Relaxed structures: Ti4Ru

In Ti4Ru, a fraction x of the Ti atoms was replaced by Nb. Every composition used one cell of 5 atoms with 4 of these sites, and the atoms and the lattice relaxed.

Ti4Ru (R-3m), relaxed in LDA (GPAW):
{"group": "R-3m", "cell": {"a": 4.366, "c": 13.577}, "sites": [["Ru", "3a", 0, 0, 0], ["Ti", "6c", 0, 0, 0.1836], ["Ti", "6c", 0, 0, 0.3969]]}

Ti4Ru (R-3m), relaxed in MS0 (VASP):
{"group": "R-3m", "cell": {"a": 4.46, "c": 13.891}, "sites": [["Ru", "3a", 0, 0, 0], ["Ti", "6c", 0, 0, 0.1823], ["Ti", "6c", 0, 0, 0.3975]]}

Ti4Ru (R-3m), relaxed in HISS (our DFT code):
{"group": "R-3m", "cell": {"a": 4.454, "c": 13.782}, "sites": [["Ru", "3a", 0, 0, 0], ["Ti", "6c", 0, 0, 0.1797], ["Ti", "6c", 0, 0, 0.3986]]}

Ti4Ru (R-3m), relaxed in HSE06 (our DFT code):
{"group": "R-3m", "cell": {"a": 4.458, "c": 13.837}, "sites": [["Ru", "3a", 0, 0, 0], ["Ti", "6c", 0, 0, 0.1799], ["Ti", "6c", 0, 0, 0.3983]]}

Ti4Ru (R-3m), relaxed in rev-vdW-DF2 (CP2K):
{"group": "R-3m", "cell": {"a": 4.448, "c": 13.824}, "sites": [["Ru", "3a", 0, 0, 0], ["Ti", "6c", 0, 0, 0.1832], ["Ti", "6c", 0, 0, 0.3972]]}

Ti3NbRu (R3m), relaxed in PBEsol (our DFT code):
{"group": "R3m", "cell": {"a": 4.429, "c": 13.798}, "sites": [["Nb", "3a", 0, 0, 0.8102], ["Ru", "3a", 0, 0, 0.9989], ["Ti", "3a", 0, 0, 0.1877], ["Ti", "3a", 0, 0, 0.3971], ["Ti", "3a", 0, 0, 0.6062]]}

Ti3NbRu (R3m), relaxed in LDA (GPAW):
{"group": "R3m", "cell": {"a": 4.379, "c": 13.661}, "sites": [["Nb", "3a", 0, 0, 0.1905], ["Ru", "3a", 0, 0, 0.0012], ["Ti", "3a", 0, 0, 0.394], ["Ti", "3a", 0, 0, 0.6029], ["Ti", "3a", 0, 0, 0.8114]]}

Ti3NbRu (R3m), relaxed in MS0 (VASP):
{"group": "R3m", "cell": {"a": 4.469, "c": 13.929}, "sites": [["Nb", "3a", 0, 0, 0.8112], ["Ru", "3a", 0, 0, 0.9987], ["Ti", "3a", 0, 0, 0.186], ["Ti", "3a", 0, 0, 0.3975], ["Ti", "3a", 0, 0, 0.6066]]}

Ti3NbRu (R3m), relaxed in HSE06 (our DFT code):
{"group": "R3m", "cell": {"a": 4.479, "c": 13.865}, "sites": [["Nb", "3a", 0, 0, 0.8138], ["Ru", "3a", 0, 0, 0.9994], ["Ti", "3a", 0, 0, 0.1829], ["Ti", "3a", 0, 0, 0.3984], ["Ti", "3a", 0, 0, 0.6055]]}

Ti3NbRu (R3m), relaxed in rev-vdW-DF2 (CP2K):
{"group": "R3m", "cell": {"a": 4.459, "c": 13.935}, "sites": [["Nb", "3a", 0, 0, 0.1903], ["Ru", "3a", 0, 0, 0.001], ["Ti", "3a", 0, 0, 0.3939], ["Ti", "3a", 0, 0, 0.6029], ["Ti", "3a", 0, 0, 0.8118]]}

Ti2Nb2Ru (R-3m), relaxed in PBEsol (our DFT code):
{"group": "R-3m", "cell": {"a": 4.553, "c": 13.332}, "sites": [["Nb", "6c", 0, 0, 0.4], ["Ru", "3a", 0, 0, 0], ["Ti", "6c", 0, 0, 0.1907]]}

Ti2Nb2Ru (R-3m), relaxed in LDA (GPAW):
{"group": "R-3m", "cell": {"a": 4.511, "c": 13.171}, "sites": [["Nb", "6c", 0, 0, 0.4001], ["Ru", "3a", 0, 0, 0], ["Ti", "6c", 0, 0, 0.1915]]}

Ti2Nb2Ru (R-3m), relaxed in MS0 (VASP):
{"group": "R-3m", "cell": {"a": 4.598, "c": 13.361}, "sites": [["Nb", "6c", 0, 0, 0.401], ["Ru", "3a", 0, 0, 0], ["Ti", "6c", 0, 0, 0.1905]]}

Ti2Nb2Ru (R-3m), relaxed in HISS (our DFT code):
{"group": "R-3m", "cell": {"a": 4.598, "c": 13.348}, "sites": [["Nb", "6c", 0, 0, 0.4009], ["Ru", "3a", 0, 0, 0], ["Ti", "6c", 0, 0, 0.1855]]}

Ti2Nb2Ru (R-3m), relaxed in HSE06 (our DFT code):
{"group": "R-3m", "cell": {"a": 4.615, "c": 13.283}, "sites": [["Nb", "6c", 0, 0, 0.4016], ["Ru", "3a", 0, 0, 0], ["Ti", "6c", 0, 0, 0.1867]]}

Ti2Nb2Ru (R-3m), relaxed in rev-vdW-DF2 (CP2K):
{"group": "R-3m", "cell": {"a": 4.605, "c": 13.395}, "sites": [["Nb", "6c", 0, 0, 0.4005], ["Ru", "3a", 0, 0, 0], ["Ti", "6c", 0, 0, 0.1907]]}

TiNb3Ru (R3m), relaxed in PBEsol (our DFT code):
{"group": "R3m", "cell": {"a": 4.532, "c": 13.672}, "sites": [["Nb", "3a", 0, 0, 0.1968], ["Nb", "3a", 0, 0, 0.3954], ["Nb", "3a", 0, 0, 0.599], ["Ru", "3a", 0, 0, 0.0016], ["Ti", "3a", 0, 0, 0.8073]]}

TiNb3Ru (R3m), relaxed in LDA (GPAW):
{"group": "R3m", "cell": {"a": 4.491, "c": 13.531}, "sites": [["Nb", "3a", 0, 0, 0.1971], ["Nb", "3a", 0, 0, 0.3956], ["Nb", "3a", 0, 0, 0.599], ["Ru", "3a", 0, 0, 0.0016], ["Ti", "3a", 0, 0, 0.8068]]}

TiNb3Ru (R3m), relaxed in MS0 (VASP):
{"group": "R3m", "cell": {"a": 4.558, "c": 13.751}, "sites": [["Nb", "3a", 0, 0, 0.4015], ["Nb", "3a", 0, 0, 0.6052], ["Nb", "3a", 0, 0, 0.8033], ["Ru", "3a", 0, 0, 0.9981], ["Ti", "3a", 0, 0, 0.1918]]}

TiNb3Ru (R3m), relaxed in HSE06 (our DFT code):
{"group": "R3m", "cell": {"a": 4.548, "c": 13.773}, "sites": [["Nb", "3a", 0, 0, 0.196], ["Nb", "3a", 0, 0, 0.3937], ["Nb", "3a", 0, 0, 0.5981], ["Ru", "3a", 0, 0, 0.0019], ["Ti", "3a", 0, 0, 0.8102]]}

TiNb3Ru (R3m), relaxed in rev-vdW-DF2 (CP2K):
{"group": "R3m", "cell": {"a": 4.579, "c": 13.783}, "sites": [["Nb", "3a", 0, 0, 0.1966], ["Nb", "3a", 0, 0, 0.3958], ["Nb", "3a", 0, 0, 0.599], ["Ru", "3a", 0, 0, 0.0014], ["Ti", "3a", 0, 0, 0.8072]]}

Nb4Ru (R-3m), relaxed in LDA (GPAW):
{"group": "R-3m", "cell": {"a": 4.52, "c": 13.679}, "sites": [["Nb", "6c", 0, 0, 0.1966], ["Nb", "6c", 0, 0, 0.3979], ["Ru", "3a", 0, 0, 0]]}

Nb4Ru (R-3m), relaxed in MS0 (VASP):
{"group": "R-3m", "cell": {"a": 4.576, "c": 13.886}, "sites": [["Nb", "6c", 0, 0, 0.1962], ["Nb", "6c", 0, 0, 0.3978], ["Ru", "3a", 0, 0, 0]]}

Nb4Ru (R-3m), relaxed in HISS (our DFT code):
{"group": "R-3m", "cell": {"a": 4.553, "c": 13.96}, "sites": [["Nb", "6c", 0, 0, 0.195], ["Nb", "6c", 0, 0, 0.3972], ["Ru", "3a", 0, 0, 0]]}

Nb4Ru (R-3m), relaxed in HSE06 (our DFT code):
{"group": "R-3m", "cell": {"a": 4.566, "c": 13.902}, "sites": [["Nb", "6c", 0, 0, 0.1957], ["Nb", "6c", 0, 0, 0.3976], ["Ru", "3a", 0, 0, 0]]}

Nb4Ru (R-3m), relaxed in rev-vdW-DF2 (CP2K):
{"group": "R-3m", "cell": {"a": 4.605, "c": 13.952}, "sites": [["Nb", "6c", 0, 0, 0.1965], ["Nb", "6c", 0, 0, 0.3979], ["Ru", "3a", 0, 0, 0]]}
